Relaxed structures from a DFT study of interstitial Na at the C core of the basal 90° Shockley partial in SiC (P63mc)

They can include metastable forms and reference structures, such as a clean host or a free molecule. Learned potentials proposed many of the starting structures, and made any amorphous part.

The defect in the dipole's cell (C448NaSi448, charge +1), relaxed in r2SCAN:
897
Lattice="19.5527 -20.1928 -1.5565 17.7566 20.1928 1.5522 0 0 12.3107" pbc="T T T"
Si 8.991 -2.388 -0.183
C 8.892 -5.502 -0.063
C 17.573 -17.966 -0.016
Si 19.361 -17.342 -0.011
C 19.452 -15.45 -0.013
Si 15.936 -14.795 -0.013
Si 21.238 -14.822 -0.013
C 15.97 -12.905 -0.012
C 21.282 -12.921 -0.014
Si 14.205 -12.276 -0.012
Si 19.51 -12.287 -0.013
Si 24.848 -12.301 -0.019
C 14.205 -10.402 -0.013
C 19.521 -10.396 -0.012
C 24.864 -10.394 -0.014
Si 12.43 -9.792 -0.014
Si 17.743 -9.766 -0.011
Si 23.082 -9.752 -0.012
Si 28.433 -9.755 -0.015
C 12.414 -7.917 -0.018
C 17.722 -7.874 -0.01
C 23.076 -7.844 -0.009
C 28.441 -7.829 -0.009
Si 8.884 -7.355 -0.035
Si 14.175 -7.288 -0.012
Si 19.492 -7.241 -0.009
Si 24.857 -7.196 -0.008
Si 30.233 -7.203 -0.017
C 14.137 -5.411 -0.009
C 19.44 -5.351 -0.007
C 24.829 -5.285 -0.003
C 30.258 -5.288 -0.021
Si 10.65 -4.893 -0.018
Si 5.4 -4.817 -0.021
Si 15.883 -4.753 -0.006
Si 21.205 -4.706 -0.008
Si 32.078 -4.689 -0.012
Si 26.618 -4.617 0.031
C 10.667 -3.058 -0.004
C 5.471 -2.921 -0.018
C 15.787 -2.86 0.002
C 21.091 -2.811 -0.01
C 32.159 -2.784 -0.018
Si 3.748 -2.276 0.001
Si 14.008 -2.262 0.004
Si 19.274 -2.198 -0.004
Si 24.643 -2.115 0.013
Si 30.371 -2.107 -0.029
C 3.908 -0.375 0.042
C 13.817 -0.371 0.028
C 19.064 -0.313 -0.001
C 35.996 -0.305 -0.008
Si 5.635 0.219 0.036
C 26.563 -2.683 0.091
Si 12.043 0.226 0.058
Na 7.781 0.556 0.304
Si 27.169 0.538 0.371
C 8.069 -3.026 1.361
Si 9.638 0.186 1.361
Si 25.08 0.536 1.404
C 9.013 2.134 1.431
C 20.222 -17.981 1.532
Si 22.027 -17.36 1.537
C 22.116 -15.466 1.527
C 16.804 -15.432 1.525
Si 18.58 -14.807 1.525
Si 23.914 -14.846 1.523
C 13.325 -12.882 1.527
C 18.622 -12.912 1.525
C 23.952 -12.936 1.521
Si 16.855 -12.281 1.526
Si 22.175 -12.292 1.524
C 11.549 -10.41 1.526
C 16.861 -10.398 1.526
C 22.19 -10.393 1.526
C 27.54 -10.404 1.523
Si 9.773 -9.808 1.524
Si 15.085 -9.778 1.527
Si 20.408 -9.761 1.528
Si 25.759 -9.75 1.525
C 9.766 -7.942 1.511
C 15.066 -7.895 1.527
C 20.392 -7.862 1.53
C 25.762 -7.83 1.529
Si 11.533 -7.329 1.527
Si 16.827 -7.259 1.53
Si 22.168 -7.224 1.53
Si 27.548 -7.185 1.535
C 6.254 -5.455 1.515
C 11.515 -5.466 1.531
C 16.778 -5.373 1.533
C 22.12 -5.33 1.532
C 27.556 -5.267 1.547
Si 8.029 -4.881 1.456
Si 13.256 -4.8 1.532
Si 18.532 -4.727 1.533
Si 23.893 -4.675 1.534
Si 29.382 -4.655 1.532
C 2.871 -2.88 1.543
C 13.195 -2.91 1.546
C 18.421 -2.834 1.536
C 23.778 -2.781 1.536
C 29.452 -2.759 1.532
Si 6.357 -2.385 1.538
Si 11.434 -2.351 1.536
Si 16.623 -2.219 1.544
Si 21.943 -2.175 1.534
Si 33.11 -2.174 1.526
C 21.697 -0.293 1.532
C 33.352 -0.281 1.499
Si 19.901 0.328 1.542
Si 35.149 0.336 1.523
Si 29.922 0.395 1.524
C 3.338 2.189 1.548
C 19.729 2.22 1.543
Si 5.164 2.803 1.549
Si 10.787 2.789 1.525
Si 16.165 2.823 1.548
Si 21.473 2.865 1.541
Si 31.854 2.894 1.543
C 5.246 4.702 1.535
C 10.702 4.68 1.534
C 16.073 4.713 1.544
C 21.398 4.75 1.546
C 31.919 4.78 1.542
Si 7.047 5.331 1.523
Si 12.485 5.329 1.542
Si 17.844 5.356 1.544
Si 28.425 5.459 1.548
C 7.075 7.241 1.529
C 12.449 7.234 1.542
C 17.8 7.251 1.543
C 23.119 7.284 1.547
C 28.426 7.323 1.542
Si 10.66 7.864 1.541
Si 16.016 7.871 1.544
Si 21.343 7.887 1.544
Si 26.651 7.916 1.548
C 10.659 9.777 1.543
C 16.007 9.765 1.544
C 21.329 9.765 1.542
C 26.644 9.778 1.538
Si 14.23 10.404 1.544
Si 19.557 10.394 1.543
Si 24.868 10.383 1.54
C 14.249 12.309 1.546
C 19.569 12.286 1.544
C 24.866 12.252 1.535
Si 16.037 12.928 1.546
Si 21.344 12.895 1.541
C 16.09 14.823 1.548
C 21.382 14.779 1.541
Si 17.884 15.445 1.547
Si 16.244 17.992 1.55
Si 27.659 -2.092 1.607
C 11.291 -0.458 1.622
C 1.311 -0.321 1.554
C 16.408 -0.333 1.562
Si 3.095 0.303 1.584
Si 14.597 0.285 1.588
C 14.392 2.177 1.554
C 30.08 2.289 1.558
C 24.911 2.387 1.552
Si 26.662 2.992 1.602
C 26.665 4.848 1.573
Si 23.149 5.404 1.551
C 17.994 17.344 1.552
C 28.153 -0.239 1.737
C 6.666 -0.568 1.797
C 8.312 -0.527 2.485
Si 8.813 -2.371 2.908
Si 8.883 -7.343 3.045
C 8.879 -5.48 3.019
Si 24.684 -2.119 3.045
C 24.412 -0.237 3.001
C 30.814 -0.249 3.014
Si 7.949 2.736 2.985
C 7.956 4.653 3.027
C 17.568 -17.964 3.064
Si 19.357 -17.339 3.067
C 19.449 -15.447 3.065
Si 15.947 -14.781 3.065
Si 21.236 -14.82 3.064
C 15.976 -12.897 3.066
C 21.281 -12.92 3.063
Si 14.208 -12.278 3.068
Si 19.509 -12.287 3.065
Si 24.853 -12.307 3.058
C 14.207 -10.405 3.067
C 19.52 -10.396 3.066
C 24.867 -10.397 3.063
Si 12.433 -9.797 3.065
Si 17.742 -9.767 3.067
Si 23.084 -9.754 3.065
Si 28.433 -9.756 3.065
C 12.42 -7.927 3.06
C 17.722 -7.875 3.069
C 23.077 -7.845 3.068
C 28.441 -7.829 3.074
Si 14.177 -7.289 3.065
Si 19.491 -7.242 3.069
Si 24.858 -7.198 3.068
Si 30.233 -7.204 3.076
C 14.14 -5.411 3.068
C 19.438 -5.353 3.072
C 24.832 -5.289 3.069
C 30.26 -5.288 3.084
Si 5.401 -4.83 3.069
Si 10.622 -4.841 3.052
Si 15.883 -4.75 3.073
Si 21.203 -4.708 3.071
Si 32.084 -4.697 3.074
Si 26.621 -4.619 3.076
C 5.483 -2.957 3.081
C 10.582 -2.942 3.058
C 15.785 -2.856 3.082
C 21.085 -2.816 3.072
C 32.178 -2.802 3.077
C 26.571 -2.688 3.079
Si 3.774 -2.258 3.08
Si 14.001 -2.255 3.093
Si 19.271 -2.2 3.076
Si 30.408 -2.111 3.069
C 3.956 -0.354 3.103
C 19.055 -0.316 3.075
C 35.986 -0.303 3.076
Si 0.48 0.321 3.097
Si 17.261 0.311 3.09
Si 22.558 0.36 3.05
Si 32.556 0.361 3.051
C 6.069 2.131 3.062
C 11.68 2.118 3.095
C 17.077 2.204 3.085
C 22.356 2.247 3.082
C 32.706 2.255 3.075
C 27.525 2.378 3.148
Si 13.473 2.787 3.096
Si 18.832 2.844 3.081
Si 24.072 2.93 3.102
Si 34.479 2.871 3.075
Si 29.274 3 3.092
C 13.384 4.684 3.083
C 18.744 4.731 3.082
C 24.031 4.802 3.101
C 29.299 4.852 3.082
Si 9.765 5.291 3.069
Si 15.166 5.338 3.085
Si 20.504 5.374 3.083
Si 25.783 5.445 3.107
Si 31.068 5.437 3.081
C 9.759 7.215 3.076
C 15.125 7.24 3.083
C 20.464 7.263 3.083
C 25.77 7.312 3.091
Si 7.979 7.872 3.072
Si 13.338 7.865 3.084
Si 18.685 7.878 3.082
Si 23.995 7.903 3.086
Si 29.31 7.918 3.082
C 13.333 9.769 3.084
C 18.672 9.765 3.082
C 23.983 9.771 3.08
Si 11.554 10.423 3.083
Si 16.898 10.398 3.083
Si 22.211 10.389 3.081
C 11.567 12.345 3.085
C 16.916 12.296 3.084
C 22.216 12.27 3.079
Si 18.695 12.914 3.083
Si 23.989 12.866 3.073
Si 13.365 12.952 3.084
C 18.746 14.804 3.086
C 13.408 14.851 3.085
Si 20.528 15.417 3.086
Si 15.216 15.466 3.086
C 15.321 17.365 3.087
Si 18.892 17.973 3.095
C 13.742 -0.368 3.156
Si 5.748 0.24 3.164
Si 11.894 0.22 3.226
Si 27.872 0.565 3.442
Si 8.339 0.216 4.308
C 8.056 -3.006 4.495
Si 29.965 0.541 4.471
C 8.798 2.083 4.509
C 20.224 -17.978 4.603
Si 22.029 -17.357 4.605
C 22.116 -15.463 4.6
C 16.801 -15.434 4.604
Si 18.579 -14.808 4.604
Si 23.914 -14.845 4.594
C 13.322 -12.889 4.606
C 18.622 -12.912 4.604
C 23.952 -12.936 4.596
Si 16.855 -12.281 4.606
Si 22.176 -12.292 4.601
C 11.55 -10.41 4.603
C 16.86 -10.398 4.606
C 22.191 -10.393 4.604
C 27.539 -10.408 4.6
Si 9.774 -9.81 4.598
Si 15.085 -9.776 4.605
Si 20.409 -9.76 4.605
Si 25.76 -9.75 4.603
C 9.767 -7.945 4.584
C 15.065 -7.893 4.606
C 20.394 -7.86 4.607
C 25.761 -7.829 4.608
Si 11.531 -7.327 4.59
Si 16.827 -7.258 4.608
Si 22.171 -7.222 4.607
Si 27.543 -7.176 4.613
C 6.257 -5.466 4.599
C 11.511 -5.46 4.584
C 16.777 -5.373 4.612
C 22.127 -5.325 4.609
C 27.533 -5.243 4.625
Si 8.02 -4.872 4.556
Si 13.254 -4.803 4.606
Si 18.532 -4.728 4.612
Si 23.905 -4.668 4.607
Si 29.337 -4.603 4.609
C 2.882 -2.868 4.62
C 13.19 -2.921 4.616
C 18.42 -2.835 4.616
C 23.812 -2.766 4.599
C 29.334 -2.63 4.604
Si 11.425 -2.371 4.63
Si 6.371 -2.305 4.609
Si 16.624 -2.219 4.622
Si 21.954 -2.172 4.604
Si 33.12 -2.174 4.608
C 1.348 -0.319 4.638
C 16.424 -0.332 4.631
C 21.698 -0.293 4.581
C 33.352 -0.282 4.606
Si 19.9 0.328 4.604
Si 35.146 0.338 4.617
Si 25.12 0.387 4.601
C 3.363 2.187 4.63
C 14.409 2.18 4.63
C 19.724 2.22 4.619
C 24.958 2.286 4.633
C 30.138 2.391 4.621
Si 10.693 2.687 4.605
Si 5.198 2.786 4.625
Si 16.173 2.827 4.625
Si 21.466 2.866 4.618
Si 31.887 2.937 4.616
C 10.658 4.62 4.612
C 5.255 4.689 4.614
C 16.077 4.715 4.622
C 21.395 4.751 4.622
C 26.662 4.834 4.649
C 31.939 4.809 4.618
Si 7.061 5.302 4.591
Si 12.459 5.299 4.619
Si 17.846 5.358 4.622
Si 23.142 5.417 4.628
Si 28.425 5.448 4.631
C 7.08 7.226 4.605
C 12.437 7.217 4.619
C 17.801 7.252 4.621
C 23.115 7.291 4.624
C 28.426 7.316 4.623
Si 10.655 7.86 4.617
Si 16.017 7.871 4.621
Si 21.341 7.89 4.622
Si 26.652 7.914 4.626
C 10.658 9.775 4.619
C 16.007 9.765 4.621
C 21.327 9.767 4.62
C 26.644 9.775 4.616
Si 14.23 10.406 4.622
Si 19.556 10.394 4.621
Si 24.869 10.383 4.617
C 14.249 12.312 4.623
C 19.568 12.284 4.622
C 24.867 12.255 4.611
Si 16.037 12.929 4.623
Si 21.343 12.892 4.62
C 16.09 14.824 4.624
C 21.382 14.772 4.621
Si 17.884 15.447 4.626
C 17.993 17.346 4.632
Si 16.241 17.993 4.629
Si 27.379 -2.063 4.674
C 6.592 -0.404 4.695
Si 3.164 0.297 4.664
Si 14.625 0.288 4.655
Si 26.668 2.974 4.676
C 11.044 -0.538 4.841
C 26.894 -0.232 4.799
C 9.495 -0.554 5.512
Si 8.978 -2.39 5.969
C 17.572 -17.965 6.138
Si 19.36 -17.34 6.14
C 19.451 -15.448 6.142
Si 15.936 -14.794 6.143
Si 21.237 -14.82 6.14
C 15.969 -12.905 6.143
C 21.282 -12.92 6.14
Si 14.205 -12.275 6.143
Si 19.51 -12.287 6.142
Si 24.851 -12.305 6.134
C 14.205 -10.402 6.143
C 19.521 -10.396 6.144
C 24.865 -10.396 6.141
Si 12.43 -9.792 6.142
Si 17.743 -9.766 6.144
Si 23.083 -9.753 6.143
Si 28.433 -9.757 6.139
C 12.413 -7.917 6.137
C 17.723 -7.874 6.146
C 23.076 -7.844 6.146
C 28.441 -7.83 6.146
Si 8.884 -7.356 6.12
Si 14.174 -7.285 6.144
Si 19.492 -7.241 6.147
Si 24.858 -7.196 6.147
Si 30.233 -7.204 6.138
C 8.89 -5.505 6.092
C 14.134 -5.407 6.148
C 19.44 -5.351 6.149
C 30.258 -5.288 6.134
Si 10.647 -4.892 6.138
Si 5.404 -4.818 6.133
Si 21.205 -4.706 6.147
Si 32.077 -4.689 6.143
C 10.655 -3.058 6.149
C 5.485 -2.929 6.136
C 21.091 -2.811 6.146
C 32.157 -2.784 6.137
Si 30.37 -2.107 6.126
C 24.235 -0.261 6.104
C 36.001 -0.304 6.147
C 30.635 -0.216 6.078
Si 22.494 0.351 6.131
Si 32.487 0.372 6.123
C 11.694 2.119 6.148
Si 7.95 2.727 6.094
C 7.958 4.647 6.127
Si 9.761 5.286 6.146
Si 7.979 7.868 6.147
C 24.83 -5.285 6.152
Si 15.88 -4.751 6.151
Si 26.618 -4.617 6.186
C 15.781 -2.858 6.159
C 26.563 -2.683 6.247
Si 13.999 -2.257 6.162
Si 3.782 -2.243 6.162
Si 19.274 -2.198 6.152
Si 24.644 -2.115 6.168
C 13.797 -0.367 6.188
C 4.047 -0.348 6.22
C 19.066 -0.313 6.156
Si 12.006 0.227 6.235
Si 0.486 0.322 6.163
Si 17.257 0.311 6.171
C 6.096 2.141 6.181
C 17.075 2.204 6.166
C 22.348 2.246 6.153
C 32.693 2.257 6.154
C 27.514 2.355 6.227
Si 13.474 2.796 6.158
Si 18.832 2.842 6.161
Si 24.067 2.935 6.155
Si 29.266 2.948 6.175
Si 34.474 2.869 6.155
C 13.385 4.688 6.158
C 18.744 4.729 6.161
C 24.029 4.804 6.159
C 29.292 4.821 6.168
Si 15.165 5.34 6.159
Si 20.504 5.373 6.161
Si 25.783 5.443 6.181
Si 31.062 5.425 6.159
C 9.759 7.212 6.153
C 15.125 7.24 6.159
C 20.464 7.262 6.161
C 25.77 7.311 6.167
Si 13.337 7.861 6.157
Si 18.685 7.878 6.161
Si 23.995 7.903 6.163
Si 29.31 7.919 6.159
C 13.334 9.765 6.158
C 18.672 9.764 6.16
C 23.984 9.77 6.157
Si 11.556 10.417 6.159
Si 16.898 10.399 6.161
Si 22.211 10.388 6.159
C 11.573 12.333 6.163
C 16.916 12.297 6.162
C 22.216 12.268 6.157
Si 13.367 12.949 6.164
Si 18.697 12.916 6.161
Si 23.991 12.86 6.154
C 13.414 14.848 6.167
C 18.748 14.807 6.163
Si 20.532 15.425 6.162
Si 15.219 15.465 6.165
C 15.327 17.363 6.168
Si 18.902 17.977 6.173
Si 5.923 0.244 6.276
Si 27.169 0.539 6.526
Si 9.421 0.207 7.343
C 8.068 -3.031 7.514
Si 8.028 -4.883 7.611
Si 25.08 0.536 7.56
C 8.969 2.096 7.571
C 20.22 -17.98 7.681
Si 22.024 -17.357 7.68
C 22.115 -15.464 7.68
C 16.804 -15.432 7.681
Si 18.58 -14.807 7.68
Si 23.912 -14.843 7.671
C 13.325 -12.882 7.683
C 18.622 -12.912 7.681
C 23.951 -12.935 7.675
Si 16.855 -12.281 7.681
Si 22.175 -12.292 7.679
C 11.549 -10.41 7.682
C 16.86 -10.398 7.682
C 22.19 -10.393 7.682
C 27.54 -10.405 7.677
Si 9.773 -9.808 7.679
Si 15.085 -9.778 7.682
Si 20.408 -9.761 7.683
Si 25.759 -9.75 7.679
C 9.765 -7.942 7.667
C 15.065 -7.894 7.681
C 20.392 -7.862 7.685
C 25.762 -7.83 7.685
Si 11.532 -7.328 7.682
Si 16.827 -7.258 7.685
Si 22.168 -7.224 7.685
Si 27.548 -7.185 7.69
C 6.254 -5.458 7.671
C 11.511 -5.465 7.686
C 16.776 -5.372 7.688
C 22.121 -5.331 7.687
C 27.556 -5.267 7.702
Si 13.247 -4.791 7.686
Si 18.531 -4.727 7.688
Si 23.893 -4.675 7.689
Si 29.382 -4.655 7.687
C 2.88 -2.874 7.692
C 13.173 -2.898 7.699
C 18.419 -2.833 7.691
C 23.778 -2.781 7.692
C 29.452 -2.759 7.688
Si 6.365 -2.366 7.678
Si 11.403 -2.316 7.683
Si 16.62 -2.218 7.699
Si 21.943 -2.174 7.689
Si 33.109 -2.173 7.68
C 1.332 -0.318 7.7
C 16.402 -0.331 7.716
C 21.698 -0.292 7.687
C 33.35 -0.281 7.652
Si 3.136 0.302 7.711
Si 14.585 0.285 7.742
Si 19.903 0.329 7.698
Si 35.147 0.337 7.673
Si 29.921 0.395 7.679
C 3.346 2.194 7.7
C 14.389 2.177 7.709
C 19.729 2.221 7.699
C 30.08 2.289 7.713
C 24.911 2.387 7.707
Si 5.172 2.801 7.692
Si 10.758 2.76 7.675
Si 16.162 2.823 7.704
Si 21.473 2.866 7.696
Si 31.854 2.895 7.698
C 5.245 4.7 7.688
C 10.69 4.661 7.689
C 16.071 4.713 7.699
C 21.398 4.75 7.701
C 26.665 4.848 7.729
C 31.919 4.78 7.697
Si 7.053 5.315 7.661
Si 12.474 5.318 7.696
Si 17.843 5.356 7.699
Si 23.149 5.404 7.707
Si 28.425 5.458 7.703
C 7.077 7.233 7.682
C 12.445 7.227 7.697
C 17.799 7.251 7.699
C 23.12 7.283 7.703
C 28.426 7.323 7.698
Si 10.657 7.858 7.693
Si 16.015 7.871 7.699
Si 21.343 7.887 7.7
Si 26.651 7.915 7.703
C 10.658 9.774 7.697
C 16.007 9.764 7.699
C 21.329 9.765 7.698
C 26.644 9.777 7.694
Si 14.23 10.403 7.699
Si 19.558 10.394 7.698
Si 24.868 10.381 7.696
C 24.866 12.25 7.691
C 14.25 12.309 7.702
C 19.57 12.286 7.699
Si 16.038 12.929 7.701
Si 21.345 12.895 7.696
C 16.091 14.823 7.703
C 21.386 14.778 7.697
Si 17.885 15.447 7.703
C 17.996 17.344 7.708
Si 16.247 17.993 7.705
Si 27.659 -2.092 7.763
C 11.162 -0.423 7.753
Si 26.662 2.992 7.757
C 6.736 -0.527 7.908
C 28.153 -0.239 7.893
C 8.271 -0.539 8.592
Si 8.811 -2.377 9.056
Si 7.933 2.73 9.121
C 17.568 -17.965 9.218
Si 19.356 -17.34 9.22
C 19.449 -15.448 9.22
Si 15.947 -14.782 9.221
Si 21.235 -14.82 9.218
C 15.976 -12.897 9.221
C 21.281 -12.92 9.218
Si 14.208 -12.278 9.223
Si 19.509 -12.287 9.22
Si 24.85 -12.303 9.212
C 14.207 -10.405 9.222
C 19.52 -10.396 9.222
C 24.866 -10.395 9.219
Si 12.433 -9.796 9.22
Si 17.742 -9.767 9.222
Si 23.082 -9.753 9.221
Si 28.433 -9.755 9.219
C 12.42 -7.927 9.215
C 17.722 -7.875 9.223
C 23.076 -7.844 9.223
C 28.441 -7.829 9.229
Si 8.883 -7.342 9.201
Si 14.177 -7.287 9.219
Si 19.491 -7.242 9.224
Si 24.858 -7.197 9.224
Si 30.233 -7.204 9.23
C 8.878 -5.477 9.176
C 14.138 -5.409 9.22
C 19.438 -5.353 9.227
C 24.832 -5.289 9.225
C 30.26 -5.288 9.239
Si 5.404 -4.824 9.218
Si 10.621 -4.837 9.206
Si 15.88 -4.749 9.227
Si 21.202 -4.708 9.226
Si 32.084 -4.697 9.229
Si 26.621 -4.619 9.231
C 5.488 -2.943 9.226
C 10.579 -2.939 9.214
C 15.778 -2.854 9.234
C 21.085 -2.816 9.227
C 32.178 -2.802 9.232
C 26.572 -2.688 9.234
Si 3.772 -2.256 9.229
Si 13.991 -2.251 9.242
Si 19.271 -2.2 9.23
Si 24.684 -2.119 9.2
Si 30.408 -2.111 9.224
C 19.054 -0.315 9.229
C 35.982 -0.303 9.223
C 24.413 -0.237 9.157
C 30.814 -0.249 9.169
Si 0.475 0.322 9.233
Si 17.26 0.311 9.242
Si 22.559 0.36 9.206
Si 32.556 0.361 9.205
C 6.059 2.133 9.217
C 11.668 2.119 9.246
C 17.076 2.204 9.239
C 22.357 2.247 9.238
C 32.706 2.255 9.23
Si 13.463 2.784 9.248
Si 18.831 2.844 9.236
Si 34.479 2.871 9.229
Si 29.275 2.999 9.248
C 7.952 4.649 9.182
C 13.381 4.682 9.238
C 18.744 4.731 9.237
C 29.299 4.852 9.238
Si 9.761 5.285 9.221
Si 15.163 5.337 9.239
Si 20.504 5.374 9.238
Si 31.068 5.436 9.236
C 9.758 7.211 9.232
C 15.124 7.239 9.238
C 20.464 7.263 9.238
C 25.77 7.312 9.246
Si 7.979 7.872 9.222
Si 13.336 7.863 9.237
Si 18.685 7.878 9.237
Si 23.995 7.903 9.241
Si 29.31 7.918 9.237
C 13.332 9.768 9.238
C 18.672 9.765 9.237
C 23.984 9.77 9.235
Si 11.554 10.423 9.236
Si 16.898 10.399 9.238
Si 22.211 10.388 9.236
C 11.567 12.344 9.24
C 16.917 12.297 9.239
C 22.216 12.269 9.235
Si 18.697 12.915 9.238
Si 23.989 12.864 9.229
Si 13.364 12.952 9.239
C 18.749 14.806 9.24
C 13.408 14.851 9.239
Si 20.532 15.423 9.237
Si 15.216 15.466 9.24
C 15.32 17.364 9.24
Si 18.9 17.976 9.245
C 3.954 -0.353 9.256
C 13.713 -0.367 9.298
Si 5.746 0.242 9.285
Si 11.844 0.218 9.342
C 27.525 2.378 9.304
Si 24.072 2.93 9.257
C 24.032 4.802 9.256
Si 25.783 5.445 9.262
Si 27.873 0.565 9.598
Si 8.38 0.195 10.349
Si 29.966 0.541 10.627
C 9.767 -7.944 10.739
Si 11.531 -7.326 10.745
C 11.512 -5.459 10.739
Si 8.02 -4.868 10.713
C 8.056 -2.997 10.655
C 21.698 -0.293 10.736
C 8.79 2.089 10.66
Si 7.052 5.321 10.728
C 20.22 -17.981 10.758
Si 22.022 -17.358 10.761
C 22.116 -15.465 10.756
C 16.802 -15.435 10.76
Si 18.58 -14.809 10.76
Si 23.912 -14.842 10.751
C 13.322 -12.889 10.762
C 18.622 -12.913 10.76
C 23.952 -12.935 10.751
Si 16.855 -12.281 10.761
Si 22.175 -12.292 10.757
C 11.55 -10.41 10.759
C 16.86 -10.398 10.762
C 22.19 -10.393 10.759
C 27.539 -10.405 10.755
Si 9.774 -9.809 10.754
Si 15.085 -9.776 10.76
Si 20.408 -9.76 10.76
Si 25.759 -9.749 10.758
C 15.065 -7.893 10.759
C 20.394 -7.86 10.762
C 25.76 -7.828 10.763
Si 16.827 -7.258 10.762
Si 22.17 -7.221 10.763
Si 27.543 -7.176 10.768
C 6.255 -5.459 10.753
C 16.776 -5.373 10.765
C 22.127 -5.325 10.764
C 27.533 -5.243 10.781
Si 13.256 -4.805 10.76
Si 18.531 -4.727 10.766
Si 23.905 -4.668 10.762
Si 29.337 -4.604 10.764
C 2.871 -2.876 10.765
C 13.195 -2.924 10.77
C 18.419 -2.835 10.769
C 23.812 -2.766 10.755
C 29.334 -2.63 10.76
Si 11.433 -2.374 10.782
Si 6.363 -2.308 10.761
Si 16.623 -2.219 10.773
Si 21.954 -2.172 10.759
Si 33.12 -2.175 10.762
Si 27.379 -2.063 10.829
C 6.564 -0.399 10.839
C 1.317 -0.321 10.779
C 16.42 -0.332 10.779
C 33.352 -0.282 10.76
Si 3.105 0.301 10.778
Si 14.618 0.286 10.794
Si 19.899 0.328 10.758
Si 35.146 0.337 10.769
Si 25.12 0.387 10.756
C 3.347 2.187 10.779
C 14.406 2.179 10.781
C 19.724 2.22 10.773
C 24.958 2.285 10.789
C 30.138 2.391 10.776
Si 10.699 2.689 10.758
Si 5.179 2.796 10.766
Si 16.171 2.826 10.778
Si 21.466 2.866 10.773
Si 31.888 2.937 10.772
Si 26.668 2.974 10.831
C 10.658 4.623 10.77
C 5.251 4.696 10.766
C 16.077 4.714 10.776
C 21.395 4.751 10.777
C 26.662 4.834 10.804
C 31.939 4.809 10.773
Si 12.461 5.301 10.773
Si 17.846 5.357 10.776
Si 23.142 5.417 10.783
Si 28.425 5.448 10.786
C 7.077 7.235 10.757
C 12.438 7.218 10.774
C 17.801 7.252 10.776
C 23.115 7.291 10.78
C 28.426 7.316 10.778
Si 10.657 7.864 10.768
Si 16.017 7.871 10.775
Si 21.341 7.89 10.777
Si 26.652 7.914 10.782
C 10.658 9.777 10.773
C 16.007 9.765 10.776
C 21.327 9.767 10.775
C 26.644 9.776 10.772
Si 14.23 10.406 10.776
Si 19.556 10.395 10.776
Si 24.869 10.384 10.773
C 14.249 12.312 10.777
C 19.569 12.285 10.777
C 24.867 12.256 10.768
Si 16.037 12.929 10.777
Si 21.344 12.893 10.774
C 16.09 14.823 10.779
C 21.384 14.775 10.774
Si 17.883 15.447 10.778
C 17.991 17.346 10.781
Si 16.24 17.993 10.78
C 11.054 -0.543 10.993
C 26.894 -0.232 10.955
C 9.542 -0.544 11.656
C 30.637 -0.216 12.234
Si 7.977 2.856 12.226
C 24.235 -0.261 12.26
Si 0.475 0.321 12.318
Si 17.255 0.311 12.323
Si 22.493 0.351 12.286
Si 32.489 0.371 12.278
C 6.052 2.142 12.329
C 11.701 2.117 12.305
C 17.074 2.203 12.32
C 22.347 2.246 12.308
C 32.694 2.256 12.309
Si 13.482 2.797 12.312
Si 18.832 2.841 12.316
Si 24.067 2.935 12.31
Si 29.266 2.948 12.33
Si 34.475 2.868 12.311
C 7.959 4.705 12.281
C 13.388 4.69 12.313
C 18.744 4.729 12.316
C 24.029 4.804 12.315
C 29.292 4.821 12.324
Si 9.781 5.312 12.302
Si 15.168 5.341 12.313
Si 20.504 5.373 12.316
Si 25.783 5.443 12.336
Si 31.062 5.425 12.314
C 9.763 7.224 12.308
C 15.126 7.241 12.314
C 20.464 7.262 12.316
C 25.77 7.311 12.323
Si 7.978 7.874 12.302
Si 13.339 7.865 12.311
Si 18.685 7.878 12.316
Si 23.994 7.903 12.318
Si 29.31 7.919 12.315
C 13.334 9.767 12.313
C 18.672 9.765 12.315
C 23.984 9.771 12.313
Si 11.556 10.419 12.314
Si 16.898 10.398 12.315
Si 22.211 10.389 12.314
C 11.573 12.334 12.318
C 16.915 12.296 12.317
C 22.216 12.27 12.313
Si 13.367 12.949 12.319
Si 18.695 12.914 12.316
Si 23.99 12.864 12.308
C 13.414 14.848 12.322
C 18.745 14.805 12.317
Si 20.528 15.419 12.313
Si 15.219 15.465 12.319
C 15.327 17.363 12.322
Si 18.891 17.973 12.321
C 27.514 2.355 12.382
